Relaxed point defects in Lu7Pt3 (P63mc)

Each is one defect in a periodic cell, named by the atoms that it adds and removes. Nearby atoms may have rearranged, and its site needn't be the most stable one. Unless it was free, the lattice is the bulk crystal's, which may come from another functional.

One Pt vacancy (Lu42Pt17, net moment 10 μB), relaxed in r2SCAN:
59
Lattice="-9.6215 0 0 4.8108 -8.3325 0 0 0 18.4429" pbc="T T T"
Lu -1.816 -4.506 0.026
Lu -4.82 -2.772 0.029
Lu -7.837 -1.031 1.068
Lu -4.801 -6.208 1.166
Lu -1.835 -1.071 1.166
Pt 2.061 -6.745 1.631
Pt -2.05 -6.802 1.685
Pt 0.055 -3.156 1.685
Lu -6.662 -3.808 3.042
Lu -4.843 -0.659 3.042
Lu -0.003 -5.553 3.117
Lu -3.015 -3.814 3.072
Lu 3.031 -7.305 4.193
Lu -2.985 -7.25 4.284
Lu -0.024 -2.123 4.284
Pt -4.861 -5.133 4.684
Pt -2.796 -1.556 4.684
Lu 0.066 -7.644 6.137
Lu 1.842 -4.567 6.137
Lu -1.852 -4.486 6.134
Lu -4.843 -2.759 6.125
Lu -4.799 -6.237 7.269
Lu -7.786 -1.06 7.302
Lu -1.808 -1.058 7.269
Pt -2.065 -6.779 7.691
Pt 0.028 -3.155 7.691
Pt 2.086 -6.759 7.807
Lu -0.021 -5.543 9.212
Lu -6.649 -3.824 9.181
Lu -2.992 -3.828 9.191
Lu -4.823 -0.662 9.181
Lu -2.964 -7.273 10.338
Lu 0.006 -2.129 10.338
Lu 3 -7.287 10.38
Pt -4.811 -5.164 10.82
Pt -6.88 -1.583 10.825
Pt -2.744 -1.584 10.82
Lu 0.002 -7.674 12.267
Lu -1.83 -4.499 12.267
Lu 1.836 -4.497 12.267
Lu -4.81 -2.778 12.294
Lu -4.806 -6.213 13.43
Lu -7.792 -1.056 13.434
Lu -1.833 -1.064 13.43
Pt 2.071 -6.751 13.905
Pt -2.064 -6.747 13.902
Pt 0 -3.172 13.902
Lu -6.64 -3.848 15.346
Lu -4.799 -0.658 15.346
Lu 0.001 -5.556 15.382
Lu -2.975 -3.837 15.364
Lu -2.98 -7.263 16.499
Lu 2.989 -7.28 16.516
Lu -0.011 -2.12 16.499
Pt -4.811 -5.163 17
Pt -6.877 -1.584 16.957
Pt -2.745 -1.584 17
Lu -0.004 -7.669 18.43
Lu 1.829 -4.495 18.43
